Relaxed structures: Pbcn Mo2C(010) on P63mc AlN(10-10)

2 cells of Mo2C(010) on 3 of AlN(10-10), with [001] along [0001]; the film is strained by −1.5% and −4.5% in the plane and +3.3% along its normal. The learned potential PET-MAD placed the film on the substrate, for up to three pairs of terminations. DFT then relaxed up to 6 Å on each side of the interface, with the rest of the substrate held and the rest of the film rigid, and the same atoms of each slab alone.

The interface (42 Al, 16 C, 32 Mo and 42 N atoms), relaxed in r2SCAN+rVV10:
132
Lattice="0 4.9718 0 -9.3047 0 0 0 0 43.2" pbc="T T F"
N -6.205 3.088 6.707
N -3.103 3.088 6.707
N -0.002 3.088 6.707
Al -6.206 4.838 6.903
Al -3.104 4.838 6.903
Al -0.003 4.838 6.903
N -7.756 0.605 7.536
N -4.655 0.605 7.536
N -1.553 0.605 7.536
Al -7.755 2.504 7.473
Al -4.653 2.504 7.473
Al -1.552 2.504 7.473
N -7.755 3.065 9.346
N -4.654 3.065 9.346
N -1.552 3.065 9.346
Al -7.755 4.949 9.383
Al -4.654 4.949 9.383
Al -1.552 4.949 9.383
N -6.205 0.586 10.233
N -3.103 0.586 10.233
N -0.002 0.586 10.233
Al -6.204 2.49 10.229
Al -3.103 2.49 10.229
Al -0.001 2.49 10.229
N -6.203 3.066 12.027
N -3.102 3.066 12.027
N 0 3.066 12.027
Al -6.203 4.963 12.027
Al -3.102 4.963 12.027
Al 0 4.963 12.027
N -7.754 0.58 12.923
N -4.652 0.58 12.923
N -1.551 0.58 12.923
Al -7.754 2.478 12.923
Al -4.652 2.478 12.923
Al -1.551 2.478 12.923
N -7.754 3.066 14.713
N -4.652 3.066 14.713
N -1.551 3.066 14.713
Al -7.754 4.963 14.713
Al -4.652 4.963 14.713
Al -1.551 4.963 14.713
N -6.203 0.58 15.609
N -3.102 0.58 15.609
N 0 0.58 15.609
Al -6.203 2.478 15.609
Al -3.102 2.478 15.609
Al 0 2.478 15.609
N -6.203 3.066 17.399
N -3.102 3.066 17.399
N 0 3.066 17.399
Al -6.203 4.963 17.399
Al -3.102 4.963 17.399
Al 0 4.963 17.399
N -7.754 0.58 18.295
N -4.652 0.58 18.295
N -1.551 0.58 18.295
Al -7.754 2.478 18.295
Al -4.652 2.478 18.295
Al -1.551 2.478 18.295
Al -1.552 0.004 20.102
N -7.755 3.059 20.097
N -4.664 3.069 20.061
N -1.545 3.075 20.082
Al -7.748 4.959 20.094
Al -4.658 4.96 20.083
Al -3.116 2.491 20.938
N -9.29 0.585 21.002
N -6.197 0.562 21.009
N -3.123 0.6 20.984
Al -6.189 2.459 20.976
Al -0.007 2.483 20.99
N -3.145 3.131 22.677
Al -9.28 0.013 22.81
Al -3.14 0.046 22.797
N -6.174 3.022 22.754
N -0.012 3.091 22.814
Al -6.183 4.892 22.8
N -1.538 0.693 23.558
Al -7.732 2.42 23.62
Al -1.648 2.586 23.617
N -7.71 0.508 23.745
N -4.697 0.564 23.828
Al -4.602 2.505 23.76
C -2.755 2.604 25.443
C -7.391 2.666 25.539
Mo -1.748 0.842 25.615
Mo -6.242 0.98 25.578
Mo -3.838 4.306 25.684
Mo -8.359 4.407 25.712
C -5.079 0.198 27.108
C -0.429 0.152 27.067
Mo -6.279 3.486 27.136
Mo -3.834 1.845 27.212
Mo -8.538 1.851 27.197
Mo -1.598 3.442 27.192
Mo -6.277 1.015 28.634
Mo -8.521 4.305 28.642
Mo -1.6 0.971 28.667
C -0.421 2.648 28.719
C -5.089 2.664 28.684
Mo -3.882 4.319 28.651
C -7.394 0.169 30.235
C -2.751 0.165 30.241
Mo -3.933 1.825 30.236
Mo -1.564 3.478 30.25
Mo -8.579 1.824 30.254
Mo -6.198 3.496 30.255
Mo -6.21 0.994 31.762
Mo -1.558 0.994 31.762
C -7.398 2.657 31.776
C -2.745 2.657 31.776
Mo -8.585 4.321 31.763
Mo -3.932 4.321 31.763
C -5.073 0.172 33.329
C -0.42 0.172 33.329
Mo -8.543 1.828 33.345
Mo -3.89 1.828 33.345
Mo -6.253 3.487 33.346
Mo -1.601 3.487 33.346
Mo -8.519 4.321 34.849
Mo -3.867 4.321 34.849
Mo -6.272 0.989 34.856
Mo -1.619 0.989 34.856
C -5.071 2.657 34.894
C -0.418 2.657 34.894
Mo -8.406 1.831 36.278
Mo -3.754 1.831 36.278
Mo -6.394 3.479 36.277
Mo -1.742 3.479 36.277
C -7.402 0.169 36.526
C -2.75 0.169 36.526

The strained slab of Pbcn Mo2C(010) alone (16 C and 32 Mo atoms), relaxed in r2SCAN+rVV10:
48
Lattice="0 4.9718 0 -9.3047 0 0 0 0 25.6" pbc="T T F"
C -7.417 2.648 7.273
C -2.764 2.648 7.273
Mo -6.435 0.975 7.487
Mo -1.783 0.975 7.487
Mo -8.386 4.327 7.484
Mo -3.733 4.327 7.484
C -5.084 0.165 8.852
C -0.432 0.165 8.852
Mo -8.523 1.819 9.012
Mo -3.871 1.819 9.012
Mo -6.299 3.483 9.008
Mo -1.647 3.483 9.008
Mo -6.29 0.999 10.431
Mo -1.637 0.999 10.431
Mo -8.534 4.302 10.43
Mo -3.881 4.302 10.43
C -5.087 2.651 10.495
C -0.434 2.651 10.495
C -7.412 0.165 12.028
C -2.76 0.165 12.028
Mo -8.603 1.817 12.047
Mo -3.95 1.817 12.047
Mo -6.221 3.484 12.047
Mo -1.569 3.484 12.047
Mo -6.225 0.987 13.56
Mo -1.572 0.987 13.56
C -7.412 2.65 13.573
C -2.759 2.65 13.573
Mo -8.599 4.314 13.56
Mo -3.946 4.314 13.56
C -5.087 0.165 15.126
C -0.435 0.165 15.126
Mo -8.557 1.821 15.143
Mo -3.905 1.821 15.143
Mo -6.267 3.48 15.144
Mo -1.615 3.48 15.144
Mo -8.533 4.314 16.647
Mo -3.881 4.314 16.647
Mo -6.286 0.982 16.654
Mo -1.633 0.982 16.654
C -5.085 2.65 16.691
C -0.432 2.65 16.691
Mo -8.421 1.824 18.075
Mo -3.768 1.824 18.075
Mo -6.408 3.472 18.074
Mo -1.756 3.472 18.074
C -7.416 0.162 18.324
C -2.764 0.162 18.324

The interface (42 Al, 16 C, 32 Mo and 42 N atoms), relaxed in r2SCAN+rVV10:
132
Lattice="0 4.9718 0 -9.3047 0 0 0 0 43.2" pbc="T T F"
N -6.205 3.088 6.672
N -3.103 3.088 6.672
N -0.002 3.088 6.672
Al -6.206 4.838 6.869
Al -3.104 4.838 6.869
Al -0.003 4.838 6.869
Al -7.755 2.504 7.439
Al -4.653 2.504 7.439
Al -1.552 2.504 7.439
N -7.756 0.605 7.502
N -4.655 0.605 7.502
N -1.553 0.605 7.502
N -7.755 3.065 9.312
N -4.654 3.065 9.312
N -1.552 3.065 9.312
Al -7.755 4.949 9.348
Al -4.654 4.949 9.348
Al -1.552 4.949 9.348
N -6.205 0.586 10.198
N -3.103 0.586 10.198
N -0.002 0.586 10.198
Al -6.204 2.49 10.194
Al -3.103 2.49 10.194
Al -0.001 2.49 10.194
N -6.203 3.066 11.993
N -3.102 3.066 11.993
N 0 3.066 11.993
Al -6.203 4.963 11.993
Al -3.102 4.963 11.993
Al 0 4.963 11.993
N -7.754 0.58 12.888
N -4.652 0.58 12.888
N -1.551 0.58 12.888
Al -7.754 2.478 12.888
Al -4.652 2.478 12.888
Al -1.551 2.478 12.888
N -7.754 3.066 14.679
N -4.652 3.066 14.679
N -1.551 3.066 14.679
Al -7.754 4.963 14.679
Al -4.652 4.963 14.679
Al -1.551 4.963 14.679
N -6.203 0.58 15.574
N -3.102 0.58 15.574
N 0 0.58 15.574
Al -6.203 2.478 15.574
Al -3.102 2.478 15.574
Al 0 2.478 15.574
N -6.203 3.066 17.365
N -3.102 3.066 17.365
N 0 3.066 17.365
Al -6.203 4.963 17.365
Al -3.102 4.963 17.365
Al 0 4.963 17.365
N -7.754 0.58 18.26
N -4.652 0.58 18.26
N -1.551 0.58 18.26
Al -7.754 2.478 18.26
Al -4.652 2.478 18.26
Al -1.551 2.478 18.26
N -4.659 3.075 20.044
N -1.539 3.07 20.024
Al -4.65 0.003 20.068
N -7.758 3.063 20.057
Al -7.762 4.964 20.064
Al -1.545 4.962 20.057
Al -6.204 2.488 20.947
Al -3.087 2.486 20.894
Al -0.015 2.465 20.943
N -6.213 0.591 20.962
N -3.084 0.596 20.961
N -0.007 0.568 20.983
N -3.059 3.123 22.63
N -0.033 3.035 22.719
Al -6.215 0.028 22.774
Al -3.082 0.041 22.787
N -6.202 3.101 22.761
Al -0.007 4.909 22.789
Al -4.569 2.566 23.532
N -4.665 0.683 23.571
Al -7.774 2.427 23.591
N -7.778 0.528 23.715
Al -1.611 2.51 23.689
N -1.514 0.568 23.807
C -3.521 2.779 25.397
C -8.177 2.785 25.486
Mo -0.044 1.141 25.61
Mo -4.711 1.116 25.712
Mo -2.241 4.345 25.707
Mo -7.004 4.397 25.693
Mo -0.101 3.558 27.021
C -8.177 0.272 27.064
C -3.502 0.25 27.068
Mo -6.931 1.939 27.063
Mo -2.351 1.938 27.109
Mo -4.723 3.573 27.065
Mo -0.01 1.081 28.644
C -1.185 2.759 28.643
Mo -4.631 1.097 28.712
C -5.84 2.758 28.653
Mo -7.053 4.421 28.68
Mo -2.397 4.416 28.687
C -5.856 0.268 30.177
C -1.188 0.268 30.175
Mo -7.039 1.933 30.178
Mo -2.384 1.935 30.183
Mo -4.656 3.58 30.189
Mo 0.001 3.571 30.17
Mo -4.706 1.092 31.742
Mo -0.053 1.092 31.742
Mo -6.985 4.425 31.742
Mo -2.333 4.425 31.742
C -8.173 2.759 31.752
C -3.52 2.759 31.752
C -8.172 0.271 33.266
C -3.519 0.271 33.266
Mo -6.984 1.947 33.274
Mo -2.332 1.947 33.274
Mo -4.708 3.568 33.273
Mo -0.055 3.568 33.273
Mo -9.273 1.101 34.868
Mo -4.621 1.101 34.868
C -5.846 2.756 34.9
C -1.194 2.756 34.9
Mo -7.076 4.411 34.873
Mo -2.423 4.411 34.873
Mo -7.095 1.772 36.154
Mo -2.443 1.772 36.154
Mo -9.254 3.737 36.158
Mo -4.601 3.737 36.158
C -5.841 0.273 36.535
C -1.188 0.273 36.535

The strained slab of Pbcn Mo2C(010) alone (16 C and 32 Mo atoms), relaxed in r2SCAN+rVV10:
48
Lattice="0 4.9718 0 -9.3047 0 0 0 0 25.6" pbc="T T F"
C -8.147 2.767 7.277
C -3.495 2.767 7.277
Mo -4.746 1.254 7.616
Mo -0.094 1.254 7.616
Mo -6.895 4.279 7.615
Mo -2.243 4.279 7.615
C -8.146 0.28 8.877
C -3.494 0.28 8.877
Mo -6.91 1.926 8.887
Mo -2.258 1.926 8.887
Mo -4.73 3.607 8.887
Mo -0.078 3.607 8.887
Mo -9.256 1.096 10.518
Mo -4.604 1.096 10.518
C -5.821 2.767 10.483
C -1.168 2.766 10.483
Mo -7.037 4.437 10.519
Mo -2.385 4.437 10.519
C -5.82 0.281 12.006
C -1.168 0.281 12.006
Mo -7.009 1.951 12.031
Mo -2.357 1.951 12.031
Mo -9.284 3.583 12.03
Mo -4.631 3.583 12.03
Mo -4.68 1.1 13.582
Mo -0.028 1.1 13.582
C -8.147 2.767 13.592
C -3.495 2.767 13.592
Mo -6.959 4.433 13.582
Mo -2.307 4.433 13.582
C -8.146 0.28 15.106
C -3.494 0.28 15.106
Mo -6.958 1.955 15.114
Mo -2.306 1.955 15.114
Mo -4.682 3.576 15.114
Mo -0.03 3.576 15.114
Mo -9.247 1.11 16.708
Mo -4.595 1.11 16.708
C -5.821 2.764 16.739
C -1.169 2.764 16.739
Mo -7.05 4.419 16.713
Mo -2.398 4.419 16.713
Mo -7.069 1.78 17.994
Mo -2.417 1.78 17.994
Mo -9.228 3.745 17.998
Mo -4.576 3.745 17.998
C -5.815 0.281 18.375
C -1.163 0.281 18.375
